Relaxed structures from a DFT study of a free-standing (001) film of 4 cation layers cut from tetragonal (P42/nmc) Hf0.5Zr0.5O2; indexed on a 3.6 × 3.6 × 5.2 Å cell, Hf and Zr in alternate planes, bare

They can include metastable forms, forms that only their symmetry keeps from distorting, and reference structures, such as a clean host or a free molecule. Many lattices were held, and may come from another functional. Learned potentials proposed many of the starting structures, and made any amorphous part.

A film (4 Hf, 16 O and 4 Zr atoms), relaxed in r2SCAN+rVV10:
24
Lattice="5.0628 0 0 0 5.0632 0 0 0 23.8" pbc="T T F"
O 1.161 1.372 7.003
O 3.733 3.85 7.008
Zr 2.445 0.081 7.881
Hf 4.978 2.611 8
O 3.695 1.309 8.866
O 1.206 3.905 8.872
O 1.132 1.386 9.624
O 3.785 3.81 9.631
Hf 5.009 0.053 10.577
Zr 2.473 2.582 10.591
O 3.722 1.278 11.557
O 1.202 3.869 11.564
O 1.201 1.336 12.237
O 3.723 3.809 12.245
Zr 2.472 0.05 13.209
Hf 5.007 2.583 13.225
O 3.792 1.269 14.171
O 1.141 3.907 14.177
O 1.217 1.36 14.929
O 3.708 3.827 14.934
Hf 4.991 0.065 15.801
Zr 2.458 2.598 15.919
O 3.746 1.304 16.793
O 1.175 3.89 16.797

A film (4 Hf, 16 O and 4 Zr atoms), relaxed in r2SCAN+rVV10:
24
Lattice="5.0628 0 0 0 5.0632 0 0 0 24.1" pbc="T T F"
O 3.947 1.819 7.013
O 1.428 4.14 7.211
Zr 2.674 0.559 7.887
Hf 0.109 2.968 8.152
O 3.926 4.409 8.774
O 1.234 1.448 9.04
O 3.774 1.782 9.643
O 1.046 3.851 9.951
Hf 4.88 0.316 10.535
Zr 2.338 2.619 10.867
O 3.61 4.13 11.442
O 1.254 1.084 11.796
O 3.816 1.463 12.304
O 1.46 3.48 12.658
Zr 2.732 4.992 13.233
Hf 0.189 2.231 13.565
O 4.023 3.758 14.149
O 1.294 0.765 14.457
O 3.834 1.098 15.06
O 1.143 3.2 15.326
Hf 4.96 4.642 15.948
Zr 2.395 1.988 16.214
O 3.641 3.469 16.889
O 1.122 0.727 17.087
